Relaxed structures from a DFT study of gaseous tBuSH; name: tert-butanethiol

They can include metastable forms and fragments. An ion may have rearranged or come apart. Learned potentials proposed many of the starting structures.

The neutral form of the molecule with SMILES CC(C)(C)S (4 C, 10 H and 1 S atoms, singlet), relaxed in ωB97X-D3(BJ):
15
pbc="F F F"
C 1.253 -0.49 -0.526
C 0.025 0.205 0.068
C -0.888 0.721 -1.05
C -0.744 -0.748 0.987
S 0.537 1.697 0.998
H 1.816 0.195 -1.177
H 1.931 -0.842 0.268
H 0.944 -1.366 -1.121
H -1.242 -0.124 -1.662
H -1.767 1.239 -0.636
H -0.351 1.422 -1.708
H -1.621 -0.248 1.425
H -1.09 -1.628 0.419
H -0.106 -1.105 1.811
H 1.304 1.072 1.905

The cation of the molecule with SMILES CC(C)(C)S (4 C, 10 H and 1 S atoms, charge +1, doublet), relaxed in ωB97X-D3(BJ):
15
pbc="F F F"
C -0.786 -1.208 -0.212
C -0.005 0.059 0.191
C -0.857 1.328 0.093
C 1.325 0.179 -0.576
S 0.411 -0.137 1.94
H -0.173 -2.119 -0.134
H -1.708 -1.332 0.373
H -1.071 -1.083 -1.269
H -0.301 2.22 0.42
H -1.136 1.472 -0.961
H -1.785 1.244 0.679
H 1.916 1.047 -0.249
H 1.936 -0.734 -0.498
H 1.071 0.325 -1.638
H 1.163 -1.26 1.841

The anion of the molecule with SMILES CC(C)(C)S (4 C, 10 H and 1 S atoms, charge -1, doublet), relaxed in ωB97X-D3(BJ):
15
pbc="F F F"
C 0.448 -1.136 -1.022
C -0.64 -0.382 -0.32
C -0.94 1.008 -0.793
C -0.879 -0.691 1.127
S 2.278 1.341 1.104
H 0.381 -1.025 -2.119
H 1.437 -0.742 -0.705
H 0.424 -2.213 -0.776
H -0.974 1.066 -1.895
H -1.901 1.378 -0.393
H -0.143 1.7 -0.446
H -1.842 -0.28 1.479
H -0.872 -1.779 1.319
H -0.075 -0.237 1.744
H 3.297 1.989 1.695

The neutral form of the molecule with SMILES C[C](C)S (3 C, 7 H and 1 S atoms, doublet), relaxed in ωB97X-D3(BJ):
11
pbc="F F F"
C -0.652 -1.238 0.419
C -0.292 0.18 0.113
C 1.128 0.545 -0.164
S -1.58 1.149 -0.53
H 0.016 -1.642 1.185
H -0.56 -1.884 -0.467
H -1.679 -1.324 0.782
H 1.305 1.617 -0.039
H 1.798 0.01 0.515
H 1.423 0.283 -1.191
H -0.908 2.304 -0.623

The cation of the molecule with SMILES C[C](C)S (3 C, 7 H and 1 S atoms, charge +1, singlet), relaxed in ωB97X-D3(BJ):
11
pbc="F F F"
C -0.649 -1.228 0.371
C -0.314 0.166 -0.002
C 1.098 0.528 -0.251
S -1.569 1.225 -0.129
H -0.222 -1.417 1.364
H -0.149 -1.916 -0.318
H -1.72 -1.427 0.396
H 1.274 1.6 -0.319
H 1.731 0.084 0.523
H 1.39 0.054 -1.197
H -0.869 2.333 -0.437

The anion of the molecule with SMILES C[C](C)S (3 C, 7 H and 1 S atoms, charge -1, singlet), relaxed in ωB97X-D3(BJ):
11
pbc="F F F"
C 1.236 -0.431 -0.053
C -0.003 0.135 -0.703
C -0.72 1.067 0.245
S -1.058 -1.125 -1.288
H 1.003 -1 0.886
H 1.938 0.365 0.236
H 1.766 -1.122 -0.716
H -0.081 1.914 0.536
H -1.02 0.557 1.198
H -1.636 1.472 -0.197
H -1.425 -1.833 -0.145

The neutral form of the molecule with SMILES [CH2]C(C)(C)S (4 C, 9 H and 1 S atoms, doublet), relaxed in ωB97X-D3(BJ):
14
pbc="F F F"
C -0.743 -1.145 0.679
C -0.074 -0.083 -0.118
C 1.355 -0.482 -0.508
C -0.09 1.27 0.597
S -0.979 0.054 -1.734
H -1.591 -0.892 1.323
H -0.572 -2.197 0.435
H 1.365 -1.447 -1.037
H 1.973 -0.578 0.398
H 1.808 0.279 -1.162
H 0.355 2.051 -0.037
H -1.119 1.573 0.845
H 0.483 1.205 1.537
H -2.17 0.392 -1.218

The cation of the molecule with SMILES [CH2]C(C)(C)S (4 C, 9 H and 1 S atoms, charge +1, singlet), relaxed in ωB97X-D3(BJ):
14
pbc="F F F"
C -0.906 -1.099 0.332
C 0.063 -0.049 -0.021
C 1.442 -0.464 -0.479
C -0.069 1.322 0.597
S -1.24 -0.455 -1.352
H -1.706 -0.88 1.045
H -0.593 -2.147 0.282
H 1.439 -1.428 -1.008
H 2.073 -0.568 0.419
H 1.888 0.304 -1.126
H 0.312 2.1 -0.079
H -1.102 1.558 0.888
H 0.551 1.332 1.508
H -2.153 0.474 -1.005

The anion of the molecule with SMILES [CH2]C(C)(C)S (4 C, 9 H and 1 S atoms, charge -1, singlet), relaxed in ωB97X-D3(BJ):
14
pbc="F F F"
C 0.837 0.645 -1.754
C 0.388 -0.049 -0.695
C 1.209 -0.252 0.551
C -0.989 -0.655 -0.646
S -1.688 0.27 3
H 0.213 0.799 -2.641
H 1.836 1.097 -1.758
H 0.644 0.117 1.428
H 2.186 0.253 0.487
H 1.379 -1.329 0.724
H -1.568 -0.436 -1.558
H -1.525 -0.28 0.247
H -0.919 -1.751 -0.527
H -2.004 1.569 3.142
